Relaxed structures from a DFT study of Mo at the Σ5 (210)[001] symmetric tilt grain boundary in fcc Ir

They can include metastable forms and reference structures, such as a clean host or a free molecule. Learned potentials proposed many of the starting structures, and made any amorphous part.

A periodic cell (Ir149Mo), relaxed in r2SCAN with the first 25 atoms held:
150
Lattice="9.6125 4.2988 0 0 8.5976 0 0 0 26.6006" pbc="T T T"
Ir 0 0.479 1.174
Ir 1.923 4.778 1.174
Ir 5.767 4.778 1.174
Ir 3.845 9.077 1.174
Ir 7.69 9.077 1.174
Ir 0 3.017 1.84
Ir 3.845 3.017 1.84
Ir 1.923 7.316 1.84
Ir 5.767 7.316 1.84
Ir 7.69 11.615 1.84
Ir 0 2.996 24.702
Ir 3.845 2.996 24.702
Ir 1.923 7.295 24.702
Ir 5.767 7.295 24.702
Ir 7.69 11.594 24.702
Ir 0 0.45 25.368
Ir 1.923 4.749 25.368
Ir 5.767 4.749 25.368
Ir 3.845 9.048 25.368
Ir 7.69 9.048 25.368
Ir 1.922 2.208 26.577
Ir 0 6.507 26.577
Ir 3.845 6.507 26.577
Ir 7.69 6.507 26.577
Ir 5.767 10.806 26.577
Ir 1.923 1.3 2.748
Ir 0 5.6 2.748
Ir 3.845 5.599 2.748
Ir 7.69 5.6 2.748
Ir 5.767 9.898 2.748
Ir 1.923 3.859 3.644
Ir 5.768 3.859 3.644
Ir 0 8.158 3.644
Ir 3.845 8.158 3.644
Ir 7.69 8.159 3.644
Ir 0 2.158 4.452
Ir 3.845 2.158 4.452
Ir 1.923 6.457 4.452
Ir 5.767 6.457 4.452
Ir 7.69 10.756 4.452
Ir 0 4.733 5.326
Ir 3.845 4.734 5.326
Ir 7.689 4.733 5.326
Ir 1.922 9.033 5.327
Ir 5.767 9.033 5.327
Ir 1.922 3.019 6.23
Ir 5.768 3.018 6.23
Ir 0 7.317 6.23
Ir 3.845 7.318 6.23
Ir 7.689 7.317 6.23
Ir 0 1.311 7.006
Ir 1.923 5.61 7.007
Ir 5.767 5.61 7.007
Ir 3.845 9.908 7.009
Ir 7.69 9.909 7.006
Ir 0 3.893 7.912
Ir 3.845 3.893 7.913
Ir 7.691 3.893 7.912
Ir 1.922 8.192 7.915
Ir 5.768 8.192 7.914
Ir 1.921 2.17 8.787
Ir 0 6.469 8.789
Ir 3.845 6.47 8.786
Ir 7.69 6.469 8.789
Ir 5.768 10.768 8.787
Ir 1.921 4.771 9.59
Ir 5.768 4.771 9.59
Ir 9.61 4.769 9.592
Ir 3.845 9.069 9.594
Ir 7.692 9.068 9.592
Ir 3.845 3.023 10.488
Ir 1.921 7.325 10.493
Ir 5.768 7.324 10.493
Ir 9.611 7.325 10.492
Ir 7.691 11.623 10.492
Ir 1.92 1.307 11.405
Ir 0.001 5.604 11.402
Ir 3.844 5.604 11.397
Ir 7.687 5.605 11.402
Ir 5.769 9.905 11.405
Ir 1.928 3.849 12.055
Ir 5.762 3.85 12.056
Ir 3.845 8.147 12.067
Ir 0.005 8.158 12.067
Ir 7.685 8.157 12.067
Ir 0.002 2.087 13.281
Ir 3.845 2.099 13.272
Ir 1.918 6.393 13.278
Ir 5.772 6.394 13.277
Ir 7.689 10.685 13.281
Ir 1.906 3.83 14.469
Ir 5.786 3.829 14.468
Ir 7.718 8.098 14.473
Ir 3.846 8.154 14.47
Ir 9.587 12.396 14.473
Ir 3.846 5.586 15.14
Ir 1.926 1.296 15.153
Ir 7.696 5.58 15.153
Ir 5.765 9.894 15.153
Ir 9.608 9.878 15.154
Mo 3.845 2.992 15.966
Ir 1.925 7.298 16.043
Ir 5.766 7.298 16.043
Ir 0.011 2.995 16.056
Ir 7.68 11.593 16.056
Ir 0.001 0.44 16.939
Ir 1.943 4.729 16.937
Ir 5.749 4.729 16.937
Ir 7.69 9.038 16.94
Ir 3.846 9.061 16.935
Ir 5.756 10.742 17.75
Ir 1.934 2.145 17.75
Ir 3.845 6.42 17.756
Ir 7.702 6.453 17.759
Ir 9.6 10.752 17.759
Ir 0.007 3.867 18.625
Ir 3.846 3.854 18.61
Ir 7.685 3.867 18.626
Ir 1.926 8.163 18.622
Ir 5.766 8.163 18.621
Ir 1.923 5.576 19.525
Ir 5.768 5.575 19.524
Ir 9.602 5.574 19.538
Ir 3.845 9.882 19.527
Ir 7.7 9.872 19.538
Ir 1.925 2.989 20.308
Ir 5.768 2.989 20.308
Ir 0.002 7.29 20.312
Ir 3.846 7.287 20.304
Ir 7.691 7.29 20.312
Ir 0.001 4.705 21.211
Ir 3.845 4.711 21.233
Ir 7.69 4.705 21.21
Ir 1.923 9.005 21.21
Ir 5.767 9.005 21.21
Ir 0 2.13 22.09
Ir 3.845 2.134 22.085
Ir 1.922 6.43 22.085
Ir 5.769 6.431 22.085
Ir 7.691 10.727 22.09
Ir 1.918 3.832 22.895
Ir 5.772 3.832 22.895
Ir 0 8.131 22.897
Ir 3.845 8.131 22.894
Ir 7.69 8.13 22.897
Ir 1.923 1.276 23.789
Ir 0.001 5.575 23.792
Ir 3.845 5.574 23.788
Ir 7.688 5.574 23.792
Ir 5.767 9.873 23.789

A periodic cell (Ir149Mo), relaxed in r2SCAN with the first 25 atoms held:
150
Lattice="9.6125 4.2988 0 0 8.5976 0 0 0 26.6006" pbc="T T T"
Ir 0 0.479 1.174
Ir 1.923 4.778 1.174
Ir 5.767 4.778 1.174
Ir 3.845 9.077 1.174
Ir 7.69 9.077 1.174
Ir 0 3.017 1.84
Ir 3.845 3.017 1.84
Ir 1.923 7.316 1.84
Ir 5.767 7.316 1.84
Ir 7.69 11.615 1.84
Ir 0 2.996 24.702
Ir 3.845 2.996 24.702
Ir 1.923 7.295 24.702
Ir 5.767 7.295 24.702
Ir 7.69 11.594 24.702
Ir 0 0.45 25.368
Ir 1.923 4.749 25.368
Ir 5.767 4.749 25.368
Ir 3.845 9.048 25.368
Ir 7.69 9.048 25.368
Ir 1.922 2.208 26.577
Ir 0 6.507 26.577
Ir 3.845 6.507 26.577
Ir 7.69 6.507 26.577
Ir 5.767 10.806 26.577
Ir 1.923 1.299 2.749
Ir 0.001 5.598 2.747
Ir 7.689 5.598 2.747
Ir 5.767 9.896 2.749
Ir 3.844 5.597 2.75
Ir 1.918 3.856 3.644
Ir 5.772 3.856 3.644
Ir 0 8.155 3.642
Ir 3.845 8.155 3.645
Ir 7.689 8.155 3.642
Ir 0 2.152 4.45
Ir 3.845 2.157 4.455
Ir 1.921 6.453 4.455
Ir 5.768 6.453 4.455
Ir 7.69 10.75 4.45
Ir 0 4.727 5.329
Ir 3.845 4.732 5.306
Ir 7.689 4.727 5.329
Ir 1.922 9.027 5.33
Ir 5.767 9.027 5.33
Ir 1.923 3.01 6.231
Ir 5.766 3.01 6.231
Ir 0 7.311 6.227
Ir 3.845 7.308 6.235
Ir 7.689 7.311 6.226
Ir 1.922 5.596 7.014
Ir 5.767 5.596 7.015
Ir 9.602 5.594 7
Ir 3.845 9.902 7.012
Ir 7.7 9.893 7
Ir 0.006 3.884 7.915
Ir 3.844 3.872 7.93
Ir 7.684 3.884 7.915
Ir 1.925 8.18 7.919
Ir 5.765 8.18 7.919
Ir 1.933 2.163 8.79
Ir 3.844 6.439 8.784
Ir 7.701 6.471 8.781
Ir 5.755 10.761 8.79
Ir 9.6 10.77 8.781
Ir 0 0.458 9.598
Ir 1.942 4.747 9.6
Ir 5.747 4.747 9.601
Ir 3.845 9.078 9.603
Ir 7.689 9.055 9.598
Ir 0.009 3.009 10.483
Ir 1.923 7.312 10.497
Ir 5.765 7.312 10.497
Ir 7.679 11.607 10.483
Mo 3.844 3.007 10.573
Ir 1.924 1.31 11.386
Ir 3.844 5.599 11.402
Ir 7.694 5.591 11.386
Ir 5.764 9.907 11.387
Ir 9.607 9.89 11.387
Ir 1.904 3.845 12.071
Ir 5.785 3.844 12.07
Ir 7.718 8.112 12.065
Ir 3.844 8.17 12.069
Ir 9.584 12.411 12.065
Ir 0 2.087 13.259
Ir 3.845 2.099 13.271
Ir 1.917 6.395 13.264
Ir 5.772 6.395 13.264
Ir 7.689 10.685 13.26
Ir 1.929 3.833 14.483
Ir 5.762 3.834 14.483
Ir 0.007 8.142 14.472
Ir 3.846 8.131 14.472
Ir 7.686 8.142 14.472
Ir 1.921 1.294 15.136
Ir 0.003 5.592 15.139
Ir 3.845 5.591 15.144
Ir 7.688 5.592 15.139
Ir 5.77 9.891 15.136
Ir -0.001 3.012 16.048
Ir 1.922 7.311 16.047
Ir 5.769 7.311 16.047
Ir 7.692 11.61 16.048
Ir 3.846 3.009 16.052
Ir 1.922 4.754 16.948
Ir 5.769 4.754 16.948
Ir 9.611 4.752 16.946
Ir 3.845 9.051 16.944
Ir 7.692 9.051 16.946
Ir 1.921 2.152 17.753
Ir 0 6.451 17.751
Ir 3.845 6.452 17.754
Ir 7.69 6.452 17.752
Ir 5.769 10.75 17.753
Ir 0 3.876 18.628
Ir 3.846 3.875 18.627
Ir 7.691 3.876 18.628
Ir 1.923 8.175 18.627
Ir 5.769 8.175 18.627
Ir -0.001 1.291 19.532
Ir 1.923 5.59 19.532
Ir 5.766 5.59 19.532
Ir 3.845 9.888 19.53
Ir 7.69 9.888 19.532
Ir 1.923 2.997 20.309
Ir 5.769 2.997 20.309
Ir 0.001 7.296 20.309
Ir 3.846 7.297 20.309
Ir 7.69 7.297 20.309
Ir 0 4.712 21.214
Ir 3.845 4.712 21.214
Ir 7.689 4.712 21.214
Ir 1.922 9.011 21.214
Ir 5.767 9.011 21.214
Ir 0 2.136 22.089
Ir 3.845 2.136 22.089
Ir 1.923 6.435 22.089
Ir 5.768 6.435 22.089
Ir 7.691 10.734 22.089
Ir 1.923 3.835 22.895
Ir 5.768 3.835 22.895
Ir 0 8.134 22.895
Ir 3.845 8.134 22.895
Ir 7.69 8.134 22.895
Ir 1.922 1.277 23.791
Ir 0 5.577 23.791
Ir 3.845 5.576 23.792
Ir 7.69 5.577 23.791
Ir 5.767 9.875 23.791

A periodic cell (Ir149Mo), relaxed in r2SCAN with the first 25 atoms held:
150
Lattice="9.6125 4.2988 0 0 8.5976 0 0 0 26.6006" pbc="T T T"
Ir 0 0.479 1.174
Ir 1.923 4.778 1.174
Ir 5.767 4.778 1.174
Ir 3.845 9.077 1.174
Ir 7.69 9.077 1.174
Ir 0 3.017 1.84
Ir 3.845 3.017 1.84
Ir 1.923 7.316 1.84
Ir 5.767 7.316 1.84
Ir 7.69 11.615 1.84
Ir 0 2.996 24.702
Ir 3.845 2.996 24.702
Ir 1.923 7.295 24.702
Ir 5.767 7.295 24.702
Ir 7.69 11.594 24.702
Ir 0 0.45 25.368
Ir 1.923 4.749 25.368
Ir 5.767 4.749 25.368
Ir 3.845 9.048 25.368
Ir 7.69 9.048 25.368
Ir 1.922 2.208 26.577
Ir 0 6.507 26.577
Ir 3.845 6.507 26.577
Ir 7.69 6.507 26.577
Ir 5.767 10.806 26.577
Ir 1.922 1.301 2.748
Ir 0 5.599 2.749
Ir 3.845 5.599 2.749
Ir 7.69 5.6 2.748
Ir 5.768 9.899 2.748
Ir 1.922 3.859 3.647
Ir 5.767 3.86 3.644
Ir 0 8.158 3.644
Ir 3.845 8.159 3.644
Ir 7.69 8.159 3.644
Ir -0.001 2.158 4.452
Ir 3.845 2.158 4.452
Ir 1.922 6.458 4.452
Ir 5.767 6.458 4.452
Ir 7.69 10.757 4.452
Ir -0.001 4.734 5.328
Ir 3.845 4.734 5.328
Ir 7.689 4.735 5.325
Ir 1.922 9.034 5.326
Ir 5.767 9.034 5.325
Ir 1.922 3.019 6.232
Ir 5.768 3.02 6.231
Ir 0 7.319 6.23
Ir 3.845 7.319 6.23
Ir 7.689 7.319 6.231
Ir 0 1.312 7.009
Ir 1.922 5.611 7.007
Ir 5.768 5.611 7.007
Ir 3.844 9.909 7.01
Ir 7.688 9.91 7.007
Ir 0.001 3.896 7.915
Ir 3.845 3.896 7.915
Ir 7.69 3.894 7.913
Ir 1.922 8.194 7.915
Ir 5.767 8.194 7.914
Ir 1.922 2.172 8.796
Ir 0 6.472 8.787
Ir 3.844 6.472 8.787
Ir 7.692 6.47 8.788
Ir 5.765 10.769 8.788
Ir 0.002 0.473 9.595
Ir 1.922 4.77 9.593
Ir 5.765 4.769 9.588
Ir 3.842 9.07 9.595
Ir 7.691 9.068 9.588
Ir 0 3.029 10.497
Ir 3.845 3.029 10.496
Ir 1.922 7.329 10.493
Ir 5.766 7.322 10.491
Ir 7.691 11.621 10.491
Ir 1.922 1.317 11.436
Ir 3.847 5.606 11.404
Ir 7.697 5.607 11.396
Ir 5.758 9.905 11.396
Ir 9.609 9.906 11.404
Ir 1.922 3.873 12.074
Ir 5.775 3.858 12.062
Ir 3.852 8.148 12.066
Ir 7.682 8.157 12.062
Ir 9.606 12.447 12.066
Ir 5.788 6.371 13.243
Ir 7.67 10.671 13.244
Ir 3.859 2.092 13.308
Ir 1.922 6.446 13.254
Ir 9.597 6.391 13.309
Ir 1.923 3.819 14.476
Ir 5.777 3.82 14.473
Ir 0.001 8.126 14.475
Ir 3.845 8.127 14.475
Ir 7.682 8.118 14.474
Mo 1.923 1.274 15.106
Ir 3.85 5.582 15.138
Ir 7.682 5.579 15.138
Ir 5.776 9.878 15.138
Ir 9.608 9.881 15.139
Ir 0.005 2.978 16.028
Ir 3.841 2.978 16.028
Ir 1.923 7.294 16.048
Ir 5.769 7.304 16.06
Ir 7.689 11.603 16.06
Ir 0.006 0.437 16.941
Ir 1.923 4.716 16.938
Ir 5.78 4.751 16.943
Ir 3.838 9.035 16.941
Ir 7.678 9.05 16.944
Ir 1.923 2.127 17.7
Ir 0.001 6.432 17.749
Ir 3.844 6.432 17.749
Ir 7.695 6.435 17.755
Ir 5.763 10.734 17.755
Ir 0.003 3.855 18.62
Ir 3.843 3.854 18.62
Ir 7.678 3.856 18.64
Ir 1.923 8.158 18.624
Ir 5.78 8.154 18.64
Ir 0.007 1.281 19.519
Ir 1.922 5.574 19.527
Ir 5.766 5.578 19.532
Ir 3.837 9.879 19.52
Ir 7.691 9.877 19.532
Ir 1.923 2.993 20.332
Ir 5.765 2.985 20.307
Ir 0.003 7.287 20.306
Ir 3.844 7.287 20.306
Ir 7.695 7.284 20.307
Ir -0.001 4.705 21.213
Ir 3.845 4.705 21.213
Ir 7.693 4.704 21.214
Ir 1.922 9.006 21.209
Ir 5.765 9.002 21.214
Ir 3.847 2.131 22.085
Ir 1.923 6.43 22.088
Ir 5.769 6.43 22.088
Ir 9.611 6.431 22.085
Ir 7.689 10.729 22.088
Ir 1.923 3.833 22.901
Ir 5.767 3.831 22.894
Ir 0 8.131 22.894
Ir 3.845 8.131 22.894
Ir 7.691 8.13 22.894
Ir 1.922 1.274 23.791
Ir -0.001 5.575 23.791
Ir 3.846 5.575 23.791
Ir 7.689 5.574 23.792
Ir 5.768 9.873 23.792

A periodic cell (Ir149Mo), relaxed in r2SCAN with the first 25 atoms held:
150
Lattice="9.6125 4.2988 0 0 8.5976 0 0 0 26.6006" pbc="T T T"
Ir 0 0.479 1.174
Ir 1.923 4.778 1.174
Ir 5.767 4.778 1.174
Ir 3.845 9.077 1.174
Ir 7.69 9.077 1.174
Ir 0 3.017 1.84
Ir 3.845 3.017 1.84
Ir 1.923 7.316 1.84
Ir 5.767 7.316 1.84
Ir 7.69 11.615 1.84
Ir 0 2.996 24.702
Ir 3.845 2.996 24.702
Ir 1.923 7.295 24.702
Ir 5.767 7.295 24.702
Ir 7.69 11.594 24.702
Ir 0 0.45 25.368
Ir 1.923 4.749 25.368
Ir 5.767 4.749 25.368
Ir 3.845 9.048 25.368
Ir 7.69 9.048 25.368
Ir 1.922 2.208 26.577
Ir 0 6.507 26.577
Ir 3.845 6.507 26.577
Ir 7.69 6.507 26.577
Ir 5.767 10.806 26.577
Ir 1.922 1.297 2.748
Ir 3.846 5.598 2.748
Ir 7.689 5.598 2.747
Ir 5.768 9.896 2.747
Ir 9.611 9.898 2.747
Ir 1.922 3.857 3.638
Ir 5.767 3.856 3.644
Ir 0 8.156 3.645
Ir 3.845 8.156 3.645
Ir 7.69 8.155 3.645
Ir 3.846 2.155 4.455
Ir 1.922 6.453 4.452
Ir 5.768 6.453 4.452
Ir 9.611 6.454 4.455
Ir 7.688 10.752 4.452
Ir 3.845 4.728 5.326
Ir 7.692 4.727 5.326
Ir 1.922 9.029 5.33
Ir 5.764 9.025 5.326
Ir 9.611 9.026 5.326
Ir 1.922 3.016 6.207
Ir 5.763 3.008 6.231
Ir 0.002 7.309 6.233
Ir 3.842 7.31 6.233
Ir 7.694 7.306 6.232
Ir 0.007 1.303 7.019
Ir 1.922 5.596 7.011
Ir 5.765 5.6 7.007
Ir 3.837 9.901 7.019
Ir 7.691 9.898 7.007
Ir 0.003 3.874 7.921
Ir 3.842 3.874 7.921
Ir 7.678 3.876 7.9
Ir 1.922 8.178 7.916
Ir 5.779 8.174 7.9
Ir 1.921 2.146 8.841
Ir 0 6.452 8.791
Ir 3.843 6.452 8.791
Ir 7.694 6.455 8.785
Ir 5.762 10.754 8.785
Ir 0.006 0.457 9.597
Ir 1.922 4.736 9.599
Ir 5.779 4.771 9.594
Ir 3.838 9.055 9.596
Ir 7.677 9.07 9.594
Ir 0.003 2.995 10.511
Ir 3.841 2.995 10.512
Ir 1.922 7.31 10.491
Ir 5.768 7.32 10.48
Ir 7.688 11.619 10.48
Mo 1.921 1.289 11.43
Ir 3.849 5.597 11.402
Ir 7.681 5.593 11.403
Ir 5.774 9.892 11.403
Ir 9.606 9.896 11.402
Ir 1.922 3.836 12.062
Ir 5.776 3.838 12.065
Ir 0.002 8.145 12.065
Ir 3.842 8.146 12.065
Ir 7.68 8.137 12.065
Ir 3.856 2.095 13.235
Ir 9.6 6.393 13.235
Ir 1.922 6.443 13.287
Ir 5.787 6.368 13.301
Ir 7.67 10.668 13.3
Ir 5.776 3.839 14.477
Ir 1.923 3.852 14.465
Ir 3.853 8.129 14.473
Ir 7.682 8.138 14.477
Ir 9.605 12.428 14.473
Ir 1.923 1.301 15.107
Ir 3.847 5.591 15.137
Ir 7.699 5.591 15.145
Ir 5.76 9.89 15.145
Ir 9.611 9.89 15.136
Ir 0 3.011 16.043
Ir 3.845 3.011 16.043
Ir 1.922 7.312 16.045
Ir 5.767 7.305 16.049
Ir 7.691 11.603 16.05
Ir 0.002 0.452 16.943
Ir 1.922 4.749 16.945
Ir 5.766 4.749 16.95
Ir 3.843 9.05 16.943
Ir 7.691 9.047 16.95
Ir 1.922 2.151 17.744
Ir 7.692 6.449 17.752
Ir 0.001 6.451 17.752
Ir 3.844 6.451 17.752
Ir 5.765 10.748 17.752
Ir 0.001 3.875 18.626
Ir 3.845 3.875 18.626
Ir 7.691 3.874 18.627
Ir 1.923 8.173 18.626
Ir 5.768 8.173 18.627
Ir 0 1.289 19.529
Ir 1.922 5.588 19.531
Ir 5.768 5.589 19.532
Ir 3.844 9.887 19.529
Ir 7.688 9.888 19.532
Ir 1.923 2.996 20.307
Ir 5.768 2.997 20.308
Ir 0 7.296 20.309
Ir 3.846 7.295 20.309
Ir 7.691 7.296 20.308
Ir -0.001 4.71 21.212
Ir 3.845 4.71 21.212
Ir 7.69 4.711 21.214
Ir 1.922 9.01 21.213
Ir 5.767 9.01 21.215
Ir 0 2.135 22.088
Ir 3.845 2.135 22.088
Ir 1.922 6.434 22.088
Ir 5.767 6.434 22.088
Ir 7.69 10.733 22.088
Ir 1.922 3.834 22.892
Ir 5.768 3.835 22.895
Ir 0 8.133 22.895
Ir 3.845 8.133 22.895
Ir 7.69 8.133 22.895
Ir 1.922 1.277 23.791
Ir 0 5.575 23.79
Ir 3.845 5.575 23.79
Ir 7.69 5.576 23.791
Ir 5.768 9.875 23.791

A periodic cell (Ir149Mo), relaxed in r2SCAN with the first 25 atoms held:
150
Lattice="9.6125 4.2988 0 0 8.5976 0 0 0 26.6006" pbc="T T T"
Ir 0 0.479 1.174
Ir 1.923 4.778 1.174
Ir 5.767 4.778 1.174
Ir 3.845 9.077 1.174
Ir 7.69 9.077 1.174
Ir 0 3.017 1.84
Ir 3.845 3.017 1.84
Ir 1.923 7.316 1.84
Ir 5.767 7.316 1.84
Ir 7.69 11.615 1.84
Ir 0 2.996 24.702
Ir 3.845 2.996 24.702
Ir 1.923 7.295 24.702
Ir 5.767 7.295 24.702
Ir 7.69 11.594 24.702
Ir 0 0.45 25.368
Ir 1.923 4.749 25.368
Ir 5.767 4.749 25.368
Ir 3.845 9.048 25.368
Ir 7.69 9.048 25.368
Ir 1.922 2.208 26.577
Ir 0 6.507 26.577
Ir 3.845 6.507 26.577
Ir 7.69 6.507 26.577
Ir 5.767 10.806 26.577
Ir 1.922 1.3 2.75
Ir 7.69 5.599 2.747
Ir 5.767 9.898 2.747
Ir 0 5.597 2.751
Ir 3.845 5.597 2.751
Ir 1.922 3.857 3.644
Ir 5.769 3.857 3.643
Ir 0.001 8.158 3.644
Ir 3.844 8.157 3.645
Ir 7.688 8.156 3.642
Ir 0 2.158 4.454
Ir 3.844 2.158 4.454
Ir 1.922 6.455 4.455
Ir 5.766 6.456 4.45
Ir 7.691 10.754 4.45
Ir 3.85 4.732 5.33
Ir 7.69 4.733 5.326
Ir 1.922 9.031 5.328
Ir 5.766 9.031 5.326
Ir 9.607 9.031 5.33
Ir 1.922 3.019 6.236
Ir 5.766 3.014 6.226
Ir -0.001 7.315 6.232
Ir 3.845 7.315 6.232
Ir 7.691 7.313 6.226
Ir 0.003 1.311 7.013
Ir 1.922 5.611 7
Ir 5.765 5.603 7.01
Ir 3.841 9.908 7.013
Ir 7.692 9.902 7.009
Ir 0.001 3.885 7.919
Ir 3.844 3.885 7.919
Ir 7.691 3.891 7.91
Ir 1.922 8.187 7.919
Ir 5.767 8.19 7.91
Ir 1.922 2.17 8.799
Ir 3.85 6.459 8.791
Ir 7.671 6.456 8.765
Ir 5.786 10.755 8.765
Ir 9.607 10.758 8.79
Ir 1.922 4.761 9.611
Ir 5.76 4.759 9.598
Ir 9.61 4.767 9.594
Ir 3.847 9.066 9.595
Ir 7.697 9.058 9.598
Ir 0.021 3.022 10.548
Ir 3.824 3.022 10.548
Ir 1.922 7.29 10.486
Ir 5.782 7.343 10.476
Ir 7.675 11.642 10.476
Ir 1.922 1.304 11.417
Ir 0.005 5.594 11.417
Ir 3.838 5.594 11.417
Ir 7.681 5.604 11.394
Ir 5.775 9.902 11.393
Ir 5.77 3.848 12.071
Mo 1.923 3.858 12.073
Ir 3.848 8.141 12.059
Ir 7.687 8.147 12.071
Ir 9.609 12.44 12.059
Ir 3.867 2.069 13.249
Ir 9.591 6.368 13.249
Ir 1.923 6.41 13.265
Ir 5.767 6.391 13.276
Ir 7.689 10.69 13.276
Ir 1.923 3.809 14.459
Ir 5.775 3.83 14.476
Ir 3.857 8.125 14.474
Ir 7.685 8.128 14.476
Ir 9.603 12.423 14.474
Ir 1.923 1.284 15.137
Ir 0.006 5.58 15.132
Ir 3.841 5.58 15.131
Ir 7.687 5.585 15.145
Ir 5.772 9.884 15.145
Ir 3.855 3.003 16.045
Ir 1.923 7.3 16.039
Ir 9.603 7.303 16.046
Ir 5.768 7.303 16.053
Ir 7.69 11.602 16.053
Ir 0.003 0.448 16.942
Ir 5.766 4.746 16.946
Ir 3.843 9.045 16.942
Ir 7.692 9.044 16.946
Ir 1.923 4.752 16.953
Ir 1.923 2.15 17.748
Ir 0 6.445 17.748
Ir 3.845 6.446 17.748
Ir 7.69 6.444 17.757
Ir 5.768 10.743 17.757
Ir 0 3.87 18.625
Ir 3.847 3.87 18.625
Ir 7.691 3.871 18.628
Ir 1.923 8.17 18.625
Ir 5.768 8.169 18.628
Ir 0 1.286 19.529
Ir 1.922 5.584 19.526
Ir 5.768 5.586 19.53
Ir 3.844 9.884 19.529
Ir 7.689 9.885 19.529
Ir 1.923 2.994 20.308
Ir 5.769 2.994 20.31
Ir 0.002 7.292 20.307
Ir 3.845 7.292 20.307
Ir 7.691 7.293 20.31
Ir 0 4.708 21.212
Ir 3.845 4.708 21.213
Ir 7.69 4.708 21.213
Ir 1.922 9.008 21.212
Ir 5.767 9.007 21.213
Ir 0 2.133 22.088
Ir 3.845 2.133 22.088
Ir 1.923 6.431 22.083
Ir 5.768 6.432 22.088
Ir 7.691 10.731 22.088
Ir 1.922 3.832 22.895
Ir 5.767 3.834 22.895
Ir 0.001 8.131 22.894
Ir 3.845 8.131 22.894
Ir 7.69 8.133 22.895
Ir 1.922 1.275 23.79
Ir 0 5.575 23.79
Ir 3.845 5.575 23.79
Ir 7.69 5.575 23.791
Ir 5.767 9.874 23.79

A periodic cell (Ir149Mo), relaxed in r2SCAN with the first 25 atoms held:
150
Lattice="9.6125 4.2988 0 0 8.5976 0 0 0 26.6006" pbc="T T T"
Ir 0 0.479 1.174
Ir 1.923 4.778 1.174
Ir 5.767 4.778 1.174
Ir 3.845 9.077 1.174
Ir 7.69 9.077 1.174
Ir 0 3.017 1.84
Ir 3.845 3.017 1.84
Ir 1.923 7.316 1.84
Ir 5.767 7.316 1.84
Ir 7.69 11.615 1.84
Ir 0 2.996 24.702
Ir 3.845 2.996 24.702
Ir 1.923 7.295 24.702
Ir 5.767 7.295 24.702
Ir 7.69 11.594 24.702
Ir 0 0.45 25.368
Ir 1.923 4.749 25.368
Ir 5.767 4.749 25.368
Ir 3.845 9.048 25.368
Ir 7.69 9.048 25.368
Ir 1.922 2.208 26.577
Ir 0 6.507 26.577
Ir 3.845 6.507 26.577
Ir 7.69 6.507 26.577
Ir 5.767 10.806 26.577
Ir 1.922 1.299 2.749
Ir 0 5.599 2.748
Ir 3.844 5.599 2.749
Ir 7.69 5.599 2.748
Ir 5.767 9.897 2.748
Ir 1.922 3.857 3.644
Ir 5.767 3.859 3.644
Ir 0 8.156 3.645
Ir 3.844 8.156 3.645
Ir 7.69 8.158 3.644
Ir 3.844 2.157 4.453
Ir 1.922 6.454 4.457
Ir 5.766 6.456 4.452
Ir 9.611 6.456 4.453
Ir 7.689 10.755 4.452
Ir 3.844 4.731 5.327
Ir 7.689 4.732 5.326
Ir 1.921 9.031 5.327
Ir 5.766 9.03 5.326
Ir 9.611 9.03 5.327
Ir 1.921 3.017 6.231
Ir 5.766 3.017 6.229
Ir -0.001 7.315 6.231
Ir 3.843 7.315 6.232
Ir 7.689 7.316 6.228
Ir -0.001 1.308 7.009
Ir 1.921 5.606 7.013
Ir 5.767 5.608 7.009
Ir 3.843 9.906 7.009
Ir 7.688 9.907 7.009
Ir 3.845 3.89 7.916
Ir 7.69 3.89 7.913
Ir 1.921 8.19 7.916
Ir 5.766 8.189 7.913
Ir 9.61 8.189 7.915
Ir 1.921 2.171 8.792
Ir 3.844 6.466 8.792
Ir 7.688 6.465 8.783
Ir 5.766 10.764 8.783
Ir 9.611 10.765 8.792
Ir 0.001 0.468 9.596
Ir 1.921 4.773 9.583
Ir 5.764 4.766 9.592
Ir 3.841 9.066 9.595
Ir 7.69 9.065 9.592
Ir 3.853 3.021 10.494
Ir 1.92 7.317 10.5
Ir 5.766 7.319 10.486
Ir 9.601 7.319 10.493
Ir 7.688 11.619 10.486
Ir 1.921 1.299 11.403
Ir 0.003 5.595 11.409
Ir 3.837 5.595 11.409
Ir 7.685 5.6 11.396
Ir 5.768 9.899 11.396
Ir 1.921 3.826 12.08
Ir 5.772 3.849 12.064
Ir 3.853 8.143 12.066
Ir 7.682 8.149 12.064
Ir 9.6 12.442 12.066
Ir 3.866 2.065 13.299
Ir 1.922 6.404 13.28
Ir 5.766 6.389 13.268
Ir 9.589 6.364 13.298
Ir 7.688 10.688 13.268
Mo 1.922 3.837 14.466
Ir 5.769 3.825 14.468
Ir 3.848 8.12 14.48
Ir 7.688 8.123 14.469
Ir 9.609 12.418 14.48
Ir 1.922 1.286 15.126
Ir 0.006 5.576 15.124
Ir 3.839 5.576 15.124
Ir 7.681 5.585 15.148
Ir 5.775 9.884 15.148
Ir 0.02 3.002 15.993
Ir 3.823 3.002 15.992
Ir 1.922 7.269 16.054
Ir 5.781 7.323 16.064
Ir 7.675 11.622 16.064
Ir 1.922 4.737 16.927
Ir 5.759 4.736 16.94
Ir 9.61 4.744 16.944
Ir 3.846 9.043 16.943
Ir 7.697 9.034 16.94
Ir 1.922 2.147 17.742
Ir 3.849 6.436 17.75
Ir 7.67 6.432 17.775
Ir 5.786 10.731 17.775
Ir 9.606 10.734 17.75
Ir 0.001 3.863 18.622
Ir 3.843 3.862 18.622
Ir 7.69 3.868 18.631
Ir 1.922 8.165 18.622
Ir 5.767 8.166 18.631
Ir 0.003 1.286 19.526
Ir 1.921 5.587 19.54
Ir 5.764 5.578 19.529
Ir 3.84 9.884 19.526
Ir 7.691 9.877 19.529
Ir 1.923 2.994 20.303
Ir 5.766 2.989 20.314
Ir 0 7.29 20.308
Ir 3.845 7.29 20.307
Ir 7.691 7.288 20.313
Ir 3.85 4.707 21.211
Ir 7.69 4.707 21.214
Ir 1.922 9.006 21.212
Ir 5.766 9.006 21.214
Ir 9.606 9.006 21.211
Ir 0 2.133 22.087
Ir 3.845 2.133 22.087
Ir 1.922 6.43 22.086
Ir 5.766 6.431 22.09
Ir 7.69 10.729 22.09
Ir 1.922 3.83 22.896
Ir 5.768 3.831 22.897
Ir 0 8.131 22.895
Ir 3.844 8.131 22.895
Ir 7.688 8.13 22.897
Ir 1.922 1.276 23.789
Ir 0 5.573 23.788
Ir 3.845 5.573 23.788
Ir 7.69 5.575 23.792
Ir 5.767 9.874 23.791
